Relaxed structures: Pna21 MgGeN2(100) on I4/m Ga2Te5(100)

3 cells of MgGeN2(100) on 2 of Ga2Te5(100), with [010] along [001]; the film is strained by +4.1% and +3.5% in the plane and −2.4% along its normal. The learned potential PET-MAD placed the film on the substrate, for up to three pairs of terminations. DFT then relaxed up to 6 Å on each side of the interface, with the rest of the substrate held and the rest of the film rigid, and the same atoms of each slab alone.

The interface (24 Ga, 42 Ge, 42 Mg, 84 N and 60 Te atoms), relaxed in r2SCAN+rVV10:
252
Lattice="6.8613 0 0 0 16.0322 0 0 0 56" pbc="T T F"
Te 6.859 6.47 6.925
Te 6.859 14.486 6.925
Te 3.429 1.285 7.006
Te 3.429 9.302 7.006
Ga 1.668 7.83 8.331
Ga 5.191 7.83 8.333
Ga 1.668 15.847 8.331
Ga 5.191 15.847 8.333
Te 3.432 3.82 8.609
Te 3.432 11.836 8.609
Te 6.86 1.382 9.718
Te 6.86 9.398 9.718
Te 3.429 6.614 9.929
Te 3.429 14.63 9.929
Te 0 5.334 10.88
Te 0 13.351 10.88
Te 3.429 2.45 11.021
Te 3.429 10.466 11.021
Te 0 0 12.368
Ga 1.715 4.008 12.368
Ga 5.146 4.008 12.368
Te 0 8.016 12.368
Ga 1.715 12.024 12.368
Ga 5.146 12.024 12.368
Te 3.431 5.493 13.732
Te 3.431 13.509 13.732
Te 0 2.644 13.853
Te 0 10.661 13.853
Te 3.431 1.364 14.891
Te 3.431 9.38 14.891
Te 0 6.531 15.012
Te 0 14.547 15.012
Ga 1.715 0 16.376
Ga 5.146 0 16.376
Te 3.431 4.008 16.376
Ga 1.715 8.016 16.376
Ga 5.146 8.016 16.376
Te 3.431 12.024 16.376
Te 0 1.485 17.74
Te 0 9.501 17.74
Te 3.431 6.652 17.861
Te 3.431 14.669 17.861
Te 0 5.372 18.899
Te 0 13.388 18.899
Te 3.431 2.523 19.02
Te 3.431 10.539 19.02
Te 0 0 20.384
Ga 1.715 4.008 20.384
Ga 5.146 4.008 20.384
Te 0 8.016 20.384
Ga 1.715 12.024 20.384
Ga 5.146 12.024 20.384
Te 3.431 5.493 21.748
Te 3.431 13.509 21.748
Te 0 2.644 21.869
Te 0 10.661 21.869
Te 3.431 1.364 22.907
Te 3.431 9.38 22.907
Te 0 6.531 23.029
Te 0 14.547 23.029
Ga 1.715 0 24.392
Ga 5.146 0 24.392
Te 3.431 4.008 24.392
Ga 1.715 8.016 24.392
Ga 5.146 8.016 24.392
Te 3.431 12.024 24.392
Te 0 9.364 25.825
Te 0.005 1.446 25.859
Te 3.434 6.608 25.869
Te 3.427 14.722 25.883
Te 6.815 13.223 26.485
Te 3.426 10.506 26.986
Te 3.471 2.582 27.171
Te 0.035 5.607 27.627
Te 6.858 15.676 27.982
Ga 1.796 12.226 28.205
Ga 5.03 12.198 28.278
Ga 1.757 3.893 28.674
Ga 5.185 3.892 28.699
Te 0.018 7.625 29.603
Te 3.386 13.723 29.657
Te 0.05 2.226 29.778
Te 0.03 11.06 29.752
Te 3.453 5.121 30.338
Mg 3.152 7.64 31.928
N 3.357 3.931 31.955
Mg 3.233 11.826 32.036
N 3.299 9.719 32.133
N 3.364 15.395 32.141
Mg 3.265 1.388 32.24
Ge 6.583 6.642 32.215
N 6.482 4.809 32.298
Ge 6.6 11.939 32.381
N 6.548 15.428 32.392
Ge 6.645 1.172 32.465
N 6.484 10.155 32.643
N 5.042 7.463 32.826
N 5.028 12.793 32.801
Ge 4.994 3.933 32.95
Mg 1.454 3.999 32.923
Mg 1.592 14.697 32.902
Ge 4.862 14.727 32.89
N 5.14 2.061 32.953
N 1.337 7.235 32.988
Ge 4.881 9.379 33.02
N 1.394 12.526 33.013
N 1.363 1.872 33.087
Mg 1.456 9.443 33.062
N 4.764 4.519 34.708
Ge 1.499 6.649 34.802
Mg 4.89 6.673 34.764
N 4.752 9.865 34.821
Mg 4.912 12.03 34.816
N 4.813 15.162 34.761
Ge 1.521 1.277 34.884
Mg 4.929 1.266 34.892
N 1.645 4.753 34.887
Ge 1.512 11.991 34.858
N 1.627 10.116 35.017
N 1.649 15.436 34.957
N 3.081 2.083 35.52
N 3.047 7.423 35.506
N 3.067 12.774 35.52
Ge 3.203 3.978 35.605
Ge 3.191 9.318 35.641
Ge 3.228 14.661 35.612
Mg 6.653 14.68 35.645
N 6.803 1.858 35.741
Mg 6.64 4.026 35.651
N 6.778 7.174 35.706
Mg 6.617 9.364 35.655
N 6.791 12.539 35.723
N 3.359 4.508 37.402
N 3.359 9.852 37.402
N 3.359 15.196 37.402
Mg 3.202 1.335 37.471
Ge 6.638 1.305 37.521
Ge 6.638 6.649 37.521
Mg 3.202 6.679 37.471
Mg 3.202 12.023 37.471
Ge 6.638 11.993 37.521
N 6.487 4.762 37.615
N 6.487 10.106 37.615
N 6.487 15.45 37.615
N 5.062 2.079 38.198
N 5.062 7.423 38.198
N 5.062 12.767 38.198
Mg 1.497 4.01 38.339
Ge 4.926 3.973 38.298
Ge 4.926 9.317 38.298
Mg 1.497 9.354 38.339
Mg 1.497 14.698 38.339
Ge 4.926 14.661 38.298
N 1.352 1.852 38.409
N 1.352 7.196 38.409
N 1.352 12.54 38.409
N 4.781 4.524 40.083
N 4.781 9.868 40.083
N 4.781 15.212 40.083
Ge 1.494 1.302 40.196
Mg 4.928 1.337 40.155
Ge 1.494 6.646 40.196
Mg 4.928 6.681 40.155
Ge 1.494 11.99 40.196
Mg 4.928 12.025 40.155
N 1.632 4.751 40.296
N 1.632 10.095 40.296
N 1.632 15.439 40.296
N 3.056 2.089 40.879
N 3.056 7.433 40.879
N 3.056 12.777 40.879
Ge 3.208 3.974 40.974
Mg 6.632 4.01 41.023
Ge 3.208 9.319 40.974
Mg 6.632 9.354 41.023
Ge 3.208 14.662 40.974
Mg 6.632 14.698 41.023
N 6.79 1.837 41.091
N 6.79 7.181 41.091
N 6.79 12.525 41.091
Mg 3.202 1.335 42.83
N 3.359 4.508 42.762
Mg 3.202 6.679 42.83
N 3.359 9.852 42.762
Mg 3.202 12.023 42.83
N 3.359 15.196 42.762
Ge 6.638 1.305 42.881
Ge 6.638 6.649 42.881
Ge 6.638 11.993 42.881
N 6.487 4.762 42.975
N 6.487 10.106 42.975
N 6.487 15.45 42.975
N 5.062 2.079 43.558
N 5.062 7.423 43.558
N 5.062 12.767 43.558
Mg 1.497 4.01 43.699
Ge 4.926 3.973 43.657
Ge 4.926 9.317 43.657
Mg 1.497 9.354 43.699
Mg 1.497 14.698 43.699
Ge 4.926 14.661 43.657
N 1.352 1.852 43.769
N 1.352 7.196 43.769
N 1.352 12.54 43.769
Mg 4.923 1.342 45.535
N 4.769 4.517 45.459
Mg 4.923 6.686 45.535
N 4.769 9.861 45.459
Mg 4.923 12.03 45.535
N 4.769 15.205 45.459
Ge 1.482 1.327 45.559
N 1.638 4.771 45.649
Ge 1.482 6.671 45.559
N 1.638 10.115 45.649
Ge 1.482 12.015 45.559
N 1.638 15.459 45.649
N 3.058 2.089 46.228
N 3.058 7.433 46.228
N 3.058 12.777 46.228
Ge 3.178 3.962 46.302
Mg 6.668 4.008 46.305
Ge 3.178 9.306 46.302
Mg 6.668 9.352 46.305
Ge 3.178 14.65 46.302
Mg 6.668 14.696 46.305
N 6.769 1.836 46.416
N 6.769 7.18 46.416
N 6.769 12.524 46.416
N 3.343 4.539 48.152
N 3.343 9.883 48.152
N 3.343 15.227 48.152
Mg 3.152 1.345 48.275
Ge 6.732 1.372 48.278
N 6.518 4.787 48.345
Mg 3.152 6.69 48.275
Ge 6.732 6.716 48.278
N 6.518 10.131 48.345
Mg 3.152 12.034 48.275
Ge 6.732 12.06 48.278
N 6.518 15.475 48.345
Ge 4.982 3.873 48.623
Ge 4.982 9.217 48.623
Ge 4.982 14.561 48.623
N 5.057 2.112 48.758
N 5.057 7.456 48.758
N 5.057 12.8 48.758
Mg 1.464 3.887 48.985
Mg 1.464 9.231 48.985
Mg 1.464 14.575 48.985
N 1.375 1.884 49.086
N 1.375 7.228 49.086
N 1.375 12.572 49.086

The strained slab of Pna21 MgGeN2(100) alone (42 Ge, 42 Mg and 84 N atoms), relaxed in r2SCAN+rVV10:
168
Lattice="6.8613 0 0 0 16.0322 0 0 0 30.24" pbc="T T F"
N 3.327 4.565 6.637
N 3.327 9.909 6.637
N 3.327 15.253 6.637
Mg 3.232 1.221 6.729
Mg 3.232 6.565 6.729
Mg 3.233 11.909 6.729
N 6.515 4.786 6.968
N 6.515 10.13 6.968
N 6.515 15.474 6.968
Ge 6.581 1.204 7.075
Ge 6.581 6.548 7.075
Ge 6.581 11.893 7.075
N 5.044 2.113 7.365
Mg 1.552 4.019 7.435
Ge 4.836 4.043 7.429
N 5.044 7.457 7.365
Mg 1.552 9.363 7.435
Ge 4.836 9.387 7.43
N 5.044 12.801 7.365
Mg 1.552 14.707 7.435
Ge 4.836 14.732 7.43
N 1.359 1.874 7.566
N 1.359 7.218 7.566
N 1.359 12.562 7.566
N 4.803 4.503 9.296
N 4.803 9.847 9.296
N 4.803 15.191 9.296
Ge 1.523 1.285 9.404
Mg 4.904 1.321 9.396
Ge 1.523 6.63 9.404
Mg 4.904 6.666 9.396
Ge 1.523 11.974 9.404
Mg 4.904 12.01 9.396
N 1.644 4.756 9.489
N 1.645 10.101 9.489
N 1.644 15.444 9.489
N 3.069 2.089 10.051
Ge 3.226 3.99 10.142
N 3.069 7.433 10.051
Ge 3.226 9.334 10.142
N 3.069 12.777 10.051
Ge 3.226 14.678 10.142
Mg 6.645 4.013 10.173
Mg 6.645 9.358 10.173
Mg 6.645 14.702 10.173
N 6.798 1.847 10.254
N 6.798 7.191 10.254
N 6.798 12.535 10.254
N 3.364 4.508 11.935
N 3.364 9.853 11.935
N 3.364 15.197 11.935
Mg 3.207 1.336 12.004
Mg 3.207 6.68 12.004
Mg 3.207 12.024 12.004
Ge 6.643 1.305 12.054
N 6.492 4.763 12.148
Ge 6.643 6.649 12.054
N 6.492 10.107 12.148
Ge 6.643 11.993 12.054
N 6.492 15.451 12.148
N 5.067 2.079 12.732
N 5.067 7.423 12.732
N 5.067 12.767 12.732
Ge 4.932 3.973 12.831
Ge 4.932 9.317 12.831
Ge 4.932 14.661 12.831
N 1.357 1.852 12.943
Mg 1.502 4.01 12.872
N 1.357 7.196 12.943
Mg 1.502 9.354 12.872
N 1.357 12.54 12.943
Mg 1.502 14.698 12.872
N 4.786 4.524 14.616
N 4.786 9.868 14.616
N 4.786 15.212 14.616
Ge 1.5 1.302 14.729
Mg 4.933 1.337 14.688
Ge 1.5 6.646 14.729
Mg 4.933 6.681 14.688
Ge 1.5 11.99 14.729
Mg 4.933 12.026 14.688
N 1.638 4.751 14.829
N 1.638 10.095 14.829
N 1.638 15.439 14.829
N 3.062 2.089 15.412
N 3.062 7.433 15.412
N 3.062 12.777 15.412
Ge 3.214 3.975 15.507
Ge 3.214 9.319 15.507
Ge 3.214 14.663 15.507
N 6.795 1.838 15.624
Mg 6.637 4.01 15.557
N 6.795 7.182 15.624
Mg 6.637 9.354 15.557
N 6.795 12.526 15.624
Mg 6.637 14.698 15.557
N 3.364 4.508 17.295
N 3.364 9.853 17.295
N 3.364 15.197 17.295
Mg 3.207 1.336 17.364
Ge 6.643 1.305 17.414
Ge 6.643 6.649 17.414
Mg 3.207 6.68 17.364
Mg 3.207 12.024 17.364
Ge 6.643 11.993 17.414
N 6.492 4.763 17.508
N 6.492 10.107 17.508
N 6.492 15.451 17.508
N 5.067 2.079 18.091
N 5.067 7.423 18.091
N 5.067 12.767 18.091
Mg 1.502 4.01 18.232
Ge 4.932 3.973 18.191
Ge 4.932 9.317 18.191
Mg 1.502 9.354 18.232
Mg 1.502 14.698 18.232
Ge 4.932 14.661 18.191
N 1.357 1.852 18.303
N 1.357 7.196 18.303
N 1.357 12.54 18.303
N 4.775 4.518 19.992
N 4.775 9.862 19.992
N 4.775 15.206 19.992
Ge 1.487 1.328 20.093
Mg 4.928 1.343 20.068
Ge 1.487 6.672 20.093
Mg 4.928 6.687 20.068
Ge 1.487 12.016 20.093
Mg 4.928 12.031 20.068
N 1.643 4.771 20.182
N 1.643 10.115 20.182
N 1.643 15.459 20.182
N 3.063 2.09 20.761
Ge 3.184 3.962 20.835
Mg 6.674 4.008 20.838
N 3.063 7.434 20.761
Ge 3.184 9.306 20.835
Mg 6.674 9.352 20.838
N 3.063 12.778 20.761
Ge 3.184 14.65 20.835
Mg 6.674 14.696 20.838
N 6.775 1.837 20.949
N 6.775 7.181 20.949
N 6.775 12.525 20.949
N 3.349 4.539 22.685
N 3.349 9.883 22.685
N 3.349 15.227 22.685
Mg 3.158 1.346 22.809
Ge 6.738 1.373 22.812
Mg 3.158 6.69 22.809
Ge 6.738 6.717 22.812
Mg 3.158 12.034 22.809
Ge 6.738 12.061 22.812
N 6.523 4.787 22.878
N 6.523 10.131 22.878
N 6.523 15.475 22.878
Ge 4.988 3.873 23.156
Ge 4.988 9.217 23.156
Ge 4.988 14.561 23.156
N 5.062 2.113 23.291
N 5.062 7.457 23.291
N 5.062 12.801 23.291
Mg 1.47 3.887 23.518
Mg 1.47 9.231 23.518
Mg 1.47 14.575 23.518
N 1.381 1.884 23.619
N 1.381 7.228 23.619
N 1.381 12.572 23.619
